Relaxed crystal structures

AlZr4N3 (P63/mmc), relaxed in revTPSS:
{"group": "P6_3/mmc", "cell": {"a": 3.233, "c": 24.997}, "sites": [["Al", "2c", "1/3", "2/3", 0.25], ["Zr", "4e", 0, 0, 0.1571], ["Zr", "4f", "1/3", "2/3", 0.0545], ["N", "2a", 0, 0, 0], ["N", "4f", "1/3", "2/3", 0.6059]]}
